Relaxed structures: SrPd3P

In SrPd3P, one Pd atom in 18 (12-fold site) was replaced by Cd or Au. All runs used one cell of 30 atoms, in which the atoms and the lattice relaxed.

SrPd3P (C2/m), relaxed in r2SCAN:
{"group": "C2/m", "cell": {"a": 8.373, "b": 8.371, "c": 5.298, "beta": 90.04}, "sites": [["P", "4i", 0.2498, 0.5, 0.2845], ["Pd", "2c", 0, 0, 0.5], ["Pd", "2d", 0, 0.5, 0.5], ["Pd", "4f", 0.25, 0.25, 0.5], ["Pd", "4i", 0.2499, 0, 0.1484], ["Sr", "4g", 0, 0.25, 0]]}

SrPd3P (C2/m), relaxed in PBEsol:
{"group": "C2/m", "cell": {"a": 8.269, "b": 8.27, "c": 5.276, "beta": 90.04}, "sites": [["P", "4i", 0.2498, 0.5, 0.2823], ["Pd", "2c", 0, 0, 0.5], ["Pd", "2d", 0, 0.5, 0.5], ["Pd", "4f", 0.25, 0.25, 0.5], ["Pd", "4i", 0.2499, 0, 0.1494], ["Sr", "4g", 0, 0.2499, 0]]}

SrPd3P (C2/m), relaxed in HSE12s:
{"group": "C2/m", "cell": {"a": 8.459, "b": 8.458, "c": 5.215, "beta": 90.02}, "sites": [["P", "4i", 0.2499, 0.5, 0.2985], ["Pd", "2c", 0, 0, 0.5], ["Pd", "2d", 0, 0.5, 0.5], ["Pd", "4f", 0.25, 0.25, 0.5], ["Pd", "4i", 0.2499, 0.5, 0.8593], ["Sr", "4g", 0, 0.2499, 0]]}

SrPd3P (C2/m), relaxed in HSE06:
{"group": "C2/m", "cell": {"a": 8.443, "b": 8.442, "c": 5.239, "beta": 90.03}, "sites": [["P", "4i", 0.2499, 0.5, 0.2957], ["Pd", "2c", 0, 0, 0.5], ["Pd", "2d", 0, 0.5, 0.5], ["Pd", "4f", 0.25, 0.25, 0.5], ["Pd", "4i", 0.25, 0, 0.142], ["Sr", "4g", 0, 0.2499, 0]]}

Cd substituting for Pd (12-fold site) in SrPd3P (C2/m), 1 in 18, relaxed in r2SCAN:
{"group": "C2/m", "cell": {"a": 13.689, "b": 8.358, "c": 9.942, "beta": 96.33}, "sites": [["Cd", "2c", 0, 0, 0.5], ["P", "4i", 0.0131, 0.5, 0.2622], ["P", "4i", 0.1648, 0, 0.3977], ["P", "4i", 0.178, 0, 0.9235], ["Pd", "2d", 0, 0.5, 0.5], ["Pd", "4e", 0.25, 0.25, 0], ["Pd", "4i", 0.032, 0, 0.784], ["Pd", "4i", 0.1311, 0.5, 0.8827], ["Pd", "4i", 0.1655, 0.5, 0.1648], ["Pd", "4i", 0.1672, 0, 0.1598], ["Pd", "4i", 0.198, 0.5, 0.448], ["Pd", "8j", 0.0832, 0.2479, 0.3365], ["Sr", "4g", 0, 0.2518, 0], ["Sr", "8j", 0.1714, 0.2527, 0.672]]}

Cd substituting for Pd (12-fold site) in SrPd3P (C2/m), 1 in 18, relaxed in PBEsol:
{"group": "C2/m", "cell": {"a": 13.589, "b": 8.24, "c": 9.849, "beta": 95.79}, "sites": [["Cd", "2c", 0, 0, 0.5], ["P", "4i", 0.0123, 0.5, 0.2613], ["P", "4i", 0.1661, 0, 0.3986], ["P", "4i", 0.1772, 0, 0.9231], ["Pd", "2d", 0, 0.5, 0.5], ["Pd", "4e", 0.25, 0.25, 0], ["Pd", "4i", 0.0318, 0, 0.7842], ["Pd", "4i", 0.1317, 0.5, 0.8827], ["Pd", "4i", 0.1659, 0.5, 0.1645], ["Pd", "4i", 0.1673, 0, 0.1603], ["Pd", "4i", 0.1976, 0.5, 0.4472], ["Pd", "8j", 0.0842, 0.2478, 0.3344], ["Sr", "4g", 0, 0.2518, 0], ["Sr", "8j", 0.1705, 0.2522, 0.6712]]}

Au substituting for Pd (12-fold site) in SrPd3P (C2/m), 1 in 18, relaxed in r2SCAN:
{"group": "C2/m", "cell": {"a": 13.529, "b": 8.402, "c": 9.942, "beta": 96.37}, "sites": [["Au", "2c", 0, 0, 0.5], ["P", "4i", 0.0129, 0.5, 0.2624], ["P", "4i", 0.158, 0, 0.4031], ["P", "4i", 0.1781, 0, 0.9279], ["Pd", "2d", 0, 0.5, 0.5], ["Pd", "4e", 0.25, 0.25, 0], ["Pd", "4i", 0.0332, 0, 0.7855], ["Pd", "4i", 0.1321, 0.5, 0.8817], ["Pd", "4i", 0.1668, 0, 0.1634], ["Pd", "4i", 0.1676, 0.5, 0.164], ["Pd", "4i", 0.1996, 0.5, 0.4485], ["Pd", "8j", 0.0869, 0.2505, 0.3266], ["Sr", "4g", 0, 0.2517, 0], ["Sr", "8j", 0.1665, 0.2515, 0.6668]]}

Au substituting for Pd (12-fold site) in SrPd3P (C2/m), 1 in 18, relaxed in PBEsol:
{"group": "C2/m", "cell": {"a": 13.453, "b": 8.276, "c": 9.836, "beta": 95.63}, "sites": [["Au", "2c", 0, 0, 0.5], ["P", "4i", 0.0112, 0.5, 0.2612], ["P", "4i", 0.1596, 0, 0.4035], ["P", "4i", 0.1776, 0, 0.9266], ["Pd", "2d", 0, 0.5, 0.5], ["Pd", "4e", 0.25, 0.25, 0], ["Pd", "4i", 0.0331, 0, 0.7851], ["Pd", "4i", 0.1327, 0.5, 0.8828], ["Pd", "4i", 0.1668, 0.5, 0.1651], ["Pd", "4i", 0.1668, 0, 0.1639], ["Pd", "4i", 0.1994, 0.5, 0.4484], ["Pd", "8j", 0.0854, 0.2501, 0.3296], ["Sr", "4g", 0, 0.2512, 0], ["Sr", "8j", 0.167, 0.2512, 0.6674]]}

Au substituting for Pd (12-fold site) in SrPd3P (C2/m), 1 in 18, relaxed in HSE12s (doubtful: it relaxed to a cell whose proportions differ from the given one's by over 8%):
{"group": "C2/m", "cell": {"a": 13.289, "b": 8.679, "c": 10.083, "beta": 101.18}, "sites": [["Au", "2c", 0, 0, 0.5], ["P", "4i", 0.0285, 0.5, 0.2757], ["P", "4i", 0.1467, 0, 0.3919], ["P", "4i", 0.1844, 0, 0.9354], ["Pd", "2d", 0, 0.5, 0.5], ["Pd", "4e", 0.25, 0.25, 0], ["Pd", "4i", 0.0325, 0, 0.7853], ["Pd", "4i", 0.1251, 0.5, 0.875], ["Pd", "4i", 0.1693, 0, 0.1596], ["Pd", "4i", 0.1714, 0.5, 0.1601], ["Pd", "4i", 0.2035, 0.5, 0.4498], ["Pd", "8j", 0.098, 0.2508, 0.3111], ["Sr", "4g", 0, 0.2524, 0], ["Sr", "8j", 0.1616, 0.2543, 0.6643]]}

Au substituting for Pd (12-fold site) in SrPd3P (C2/m), 1 in 18, relaxed in HSE06 (doubtful: it relaxed to a cell whose proportions differ from the given one's by over 8%):
{"group": "C2/m", "cell": {"a": 13.331, "b": 8.642, "c": 10.073, "beta": 100.56}, "sites": [["Au", "2c", 0, 0, 0.5], ["P", "4i", 0.0276, 0.5, 0.2744], ["P", "4i", 0.1485, 0, 0.3933], ["P", "4i", 0.1824, 0, 0.9336], ["Pd", "2d", 0, 0.5, 0.5], ["Pd", "4e", 0.25, 0.25, 0], ["Pd", "4i", 0.0315, 0, 0.7848], ["Pd", "4i", 0.1251, 0.5, 0.8751], ["Pd", "4i", 0.1697, 0, 0.1595], ["Pd", "4i", 0.1717, 0.5, 0.1596], ["Pd", "4i", 0.2029, 0.5, 0.4492], ["Pd", "8j", 0.0981, 0.2506, 0.3112], ["Sr", "4g", 0, 0.2524, 0], ["Sr", "8j", 0.1613, 0.2539, 0.6641]]}
